Relaxed structures: I41/a SrWO4(001) on Pnma Sb2Se3(100)

3 cells of SrWO4(001) on 2 of Sb2Se3(100), with [110] along [010]; the film is strained by +4.4% and +1.5% in the plane and −2.2% along its normal. The learned potential PET-MAD placed the film on the substrate, for up to three pairs of terminations. DFT then relaxed up to 6 Å on each side of the interface, with the rest of the substrate held and the rest of the film rigid, and the same atoms of each slab alone.

The interface (84 O, 32 Sb, 48 Se, 21 Sr and 21 W atoms), relaxed in r2SCAN+rVV10:
206
Lattice="-7.983 0 0 -3.9915 -11.6356 0 0 0 57.6" pbc="T T F"
Se -10.981 -9.415 6.624
Se -6.989 -9.415 6.624
Se -8.986 -6.355 7.442
Se -4.995 -6.355 7.442
Sb -8.989 -11.11 7.497
Sb -4.997 -11.11 7.497
Se -6.986 -1.552 8.621
Se -2.994 -1.552 8.621
Sb -6.991 -7.593 8.686
Sb -3 -7.593 8.686
Sb -8.986 -3.757 9.603
Sb -4.995 -3.757 9.603
Se -8.983 -10.143 9.875
Se -4.991 -10.143 9.875
Se -6.989 -5.22 10.706
Se -2.998 -5.22 10.706
Sb -6.99 -0.424 10.949
Sb -2.999 -0.424 10.949
Se -4.989 -2.251 11.774
Se -0.998 -2.251 11.774
Se -6.985 -8.068 12.729
Se -2.994 -8.068 12.729
Sb -8.981 -6.258 13.508
Sb -4.989 -6.258 13.508
Se -8.981 -11.002 13.72
Se -4.989 -11.002 13.72
Se -6.985 -4.331 14.61
Se -2.994 -4.331 14.61
Sb -10.977 -9.64 14.89
Sb -6.985 -9.64 14.89
Sb -4.989 -1.996 15.609
Sb -0.998 -1.996 15.609
Se -8.981 -7.304 15.89
Se -4.989 -7.304 15.89
Se -6.985 -0.633 16.779
Se -2.994 -0.633 16.779
Sb -6.985 -5.378 16.991
Sb -2.994 -5.378 16.991
Se -8.981 -3.567 17.771
Se -4.989 -3.567 17.771
Se -10.977 -9.385 18.725
Se -6.985 -9.385 18.725
Sb -8.981 -11.196 19.504
Sb -4.989 -11.196 19.504
Se -8.981 -6.451 19.717
Se -4.989 -6.451 19.717
Se -6.985 -1.487 20.606
Se -2.994 -1.487 20.606
Sb -6.985 -7.814 20.887
Sb -2.994 -7.814 20.887
Sb -8.981 -3.822 21.606
Sb -4.989 -3.822 21.606
Se -8.981 -10.149 21.886
Se -4.989 -10.149 21.886
Se -6.985 -5.184 22.776
Se -2.994 -5.184 22.776
Sb -6.985 -0.44 22.988
Sb -2.994 -0.44 22.988
Se -4.989 -2.251 23.767
Se -0.998 -2.251 23.767
Se -7.009 -8.094 24.656
Se -3.004 -8.084 24.662
Sb -8.997 -6.256 25.474
Sb -5.014 -6.156 25.539
Se -4.997 -10.982 25.72
Se -8.986 -11.04 25.764
Se -6.993 -4.367 26.596
Se -3.023 -4.365 26.555
Sb -6.975 -9.461 26.876
Sb -11.009 -9.442 26.889
Sb -0.996 -1.572 27.521
Sb -4.984 -1.488 27.543
Se -8.992 -7.466 27.783
Se -5.005 -7.416 27.83
Se -6.998 -0.494 28.942
Se -2.964 -0.489 28.937
Sb -2.998 -5.291 28.984
Sb -7.061 -5.244 29.045
Se -9.041 -3.487 29.704
Se -5 -3.783 29.923
O -6.665 -9.758 31.719
O -3.785 -9.318 31.705
O -2.523 -6.043 31.721
O -7.631 -5.604 31.794
O -6.718 -1.967 31.885
O -3.855 -1.468 31.853
Sr -9.2 -9.608 32.732
W -5.217 -9.555 32.708
Sr -5.164 -5.658 32.744
Sr -1.247 -1.816 32.668
W -9.113 -5.745 32.766
W -5.261 -1.786 32.859
O -4.916 -11.097 33.62
O -1.494 -4.195 33.629
O -5.494 -8.031 33.658
O -8.883 -7.26 33.723
O -4.918 -3.342 33.745
O -5.529 -0.255 33.799
O -7.537 -10.04 34.588
O -10.854 -9.107 34.585
O -3.517 -6.163 34.591
O -6.888 -5.236 34.584
O -7.554 -2.293 34.609
O -2.876 -1.349 34.609
Sr -11.254 -11.502 35.572
W -7.216 -11.511 35.569
Sr -7.168 -7.652 35.569
W -3.199 -7.64 35.563
W -7.201 -3.764 35.57
Sr -3.185 -3.759 35.567
O -5.761 -11.148 36.543
O -4.651 -7.996 36.544
O -8.653 -4.123 36.548
O -9.743 -7.29 36.559
O -5.76 -3.415 36.566
O -4.653 -0.228 36.579
O -10.633 -9.932 37.486
O -7.763 -9.224 37.488
O -6.641 -6.053 37.486
O -3.772 -5.345 37.488
O -2.65 -2.175 37.486
O -7.763 -1.467 37.488
W -9.198 -9.579 38.488
Sr -5.207 -9.579 38.481
Sr -9.198 -5.7 38.481
W -5.207 -5.7 38.488
Sr -5.206 -1.822 38.481
W -1.215 -1.821 38.488
O -8.835 -11.035 39.473
O -9.567 -8.123 39.473
O -4.843 -7.157 39.473
O -5.575 -4.245 39.473
O -8.835 -3.278 39.473
O -1.584 -0.366 39.473
O -3.58 -10.064 40.375
O -6.837 -9.096 40.373
O -7.571 -6.185 40.375
O -2.846 -5.218 40.373
O -3.58 -2.307 40.375
O -6.837 -1.339 40.373
W -11.194 -11.519 41.359
Sr -7.202 -11.519 41.366
W -7.203 -7.641 41.359
Sr -3.21 -7.64 41.366
Sr -7.202 -3.762 41.366
W -3.211 -3.762 41.359
O -9.759 -11.163 42.358
O -8.636 -7.993 42.364
O -5.767 -7.284 42.358
O -4.644 -4.114 42.364
O -1.776 -3.406 42.358
O -0.653 -0.236 42.364
O -6.641 -9.932 43.278
O -3.772 -9.224 43.279
O -2.65 -6.053 43.278
O -7.763 -5.345 43.279
O -6.641 -2.175 43.278
O -3.772 -1.467 43.279
Sr -9.198 -9.579 44.273
W -5.207 -9.579 44.28
W -9.198 -5.7 44.28
Sr -5.207 -5.7 44.273
W -5.207 -1.821 44.28
Sr -1.215 -1.822 44.273
O -4.843 -11.035 45.265
O -5.576 -8.123 45.265
O -8.835 -7.157 45.265
O -1.584 -4.245 45.265
O -4.843 -3.278 45.265
O -5.575 -0.366 45.265
O -7.542 -10.084 46.185
O -10.86 -9.074 46.182
O -3.551 -6.206 46.185
O -6.869 -5.196 46.182
O -7.542 -2.327 46.185
O -2.877 -1.317 46.182
Sr -11.196 -11.519 47.178
W -7.205 -11.52 47.192
Sr -7.205 -7.64 47.178
W -3.214 -7.641 47.192
W -7.205 -3.763 47.192
Sr -3.213 -3.762 47.178
O -5.708 -11.192 48.125
O -4.713 -7.96 48.128
O -9.699 -7.314 48.125
O -8.704 -4.082 48.128
O -5.708 -3.435 48.125
O -4.713 -0.203 48.128
O -10.766 -9.854 49.079
O -7.634 -9.294 49.091
O -6.775 -5.975 49.079
O -3.643 -5.415 49.091
O -2.783 -2.096 49.079
O -7.634 -1.537 49.091
W -9.203 -9.578 49.973
Sr -5.211 -9.577 50.007
Sr -9.203 -5.699 50.007
W -5.211 -5.699 49.973
Sr -5.211 -1.82 50.007
W -1.22 -1.821 49.973
O -9.002 -11.02 50.967
O -9.407 -8.137 50.971
O -5.011 -7.142 50.967
O -5.415 -4.259 50.971
O -9.002 -3.263 50.967
O -1.424 -0.38 50.971

The strained slab of I41/a SrWO4(001) alone (84 O, 21 Sr and 21 W atoms), relaxed in r2SCAN+rVV10:
126
Lattice="-7.983 0 0 -3.9915 -11.6356 0 0 0 33.6" pbc="T T F"
O -6.641 -9.806 7.198
O -3.777 -9.356 7.199
O -2.65 -5.928 7.198
O -7.768 -5.477 7.199
O -6.641 -2.049 7.198
O -3.777 -1.599 7.199
Sr -9.201 -9.582 8.168
W -5.209 -9.582 8.198
W -9.201 -5.703 8.198
Sr -5.21 -5.704 8.168
W -5.209 -1.824 8.198
Sr -1.218 -1.825 8.168
O -4.911 -11.126 9.114
O -5.507 -8.038 9.115
O -8.903 -7.248 9.114
O -1.516 -4.159 9.115
O -4.911 -3.369 9.114
O -5.507 -0.281 9.115
O -7.535 -10.048 10.028
O -10.865 -9.117 10.028
O -3.544 -6.169 10.028
O -6.874 -5.238 10.028
O -7.535 -2.291 10.028
O -2.882 -1.359 10.028
Sr -11.195 -11.521 10.999
W -7.203 -11.521 10.999
Sr -7.204 -7.643 10.999
W -3.212 -7.643 10.999
W -7.203 -3.764 10.999
Sr -3.213 -3.764 10.999
O -5.757 -11.165 11.985
O -4.656 -7.998 11.987
O -9.748 -7.287 11.985
O -8.648 -4.119 11.987
O -5.757 -3.408 11.985
O -4.656 -0.241 11.987
O -10.632 -9.936 12.92
O -7.763 -9.228 12.922
O -6.641 -6.057 12.92
O -3.772 -5.349 12.922
O -2.649 -2.179 12.92
O -7.763 -1.471 12.922
W -9.198 -9.583 13.922
Sr -5.206 -9.583 13.916
Sr -9.198 -5.705 13.916
W -5.206 -5.704 13.922
Sr -5.206 -1.826 13.916
W -1.215 -1.826 13.922
O -8.835 -11.039 14.908
O -9.567 -8.127 14.907
O -4.843 -7.161 14.908
O -5.575 -4.249 14.907
O -8.835 -3.282 14.908
O -1.584 -0.37 14.907
O -3.58 -10.068 15.81
O -6.837 -9.1 15.808
O -7.571 -6.189 15.81
O -2.845 -5.222 15.808
O -3.58 -2.311 15.81
O -6.837 -1.343 15.808
W -11.194 -11.524 16.794
Sr -7.201 -11.523 16.801
W -7.202 -7.645 16.794
Sr -3.21 -7.644 16.801
Sr -7.201 -3.766 16.801
W -3.211 -3.766 16.794
O -9.758 -11.167 17.792
O -8.636 -7.997 17.798
O -5.767 -7.289 17.792
O -4.644 -4.119 17.798
O -1.776 -3.41 17.792
O -0.652 -0.24 17.798
O -6.641 -9.936 18.712
O -3.772 -9.228 18.714
O -2.649 -6.057 18.712
O -7.763 -5.349 18.714
O -6.641 -2.179 18.712
O -3.772 -1.471 18.714
Sr -9.198 -9.583 19.708
W -5.206 -9.583 19.714
W -9.198 -5.704 19.714
Sr -5.206 -5.705 19.708
W -5.206 -1.826 19.714
Sr -1.215 -1.826 19.708
O -4.843 -11.039 20.7
O -5.575 -8.127 20.699
O -8.835 -7.161 20.7
O -1.584 -4.249 20.699
O -4.843 -3.282 20.7
O -5.575 -0.37 20.699
O -7.542 -10.089 21.62
O -10.86 -9.079 21.616
O -3.55 -6.21 21.62
O -6.869 -5.2 21.616
O -7.542 -2.332 21.62
O -2.877 -1.322 21.616
Sr -11.196 -11.523 22.612
W -7.205 -11.524 22.626
Sr -7.204 -7.645 22.612
W -3.213 -7.646 22.626
W -7.205 -3.767 22.626
Sr -3.213 -3.766 22.612
O -5.707 -11.197 23.56
O -4.712 -7.965 23.563
O -9.699 -7.318 23.56
O -8.704 -4.086 23.563
O -5.707 -3.439 23.56
O -4.712 -0.208 23.563
O -10.766 -9.858 24.514
O -7.634 -9.298 24.525
O -6.774 -5.979 24.514
O -3.642 -5.42 24.525
O -2.783 -2.101 24.514
O -7.634 -1.541 24.525
W -9.202 -9.582 25.407
Sr -5.211 -9.582 25.442
Sr -9.202 -5.703 25.442
W -5.211 -5.703 25.407
Sr -5.211 -1.824 25.442
W -1.219 -1.825 25.407
O -9.002 -11.025 26.402
O -9.406 -8.142 26.405
O -5.011 -7.146 26.402
O -5.415 -4.263 26.405
O -9.002 -3.268 26.402
O -1.423 -0.385 26.405
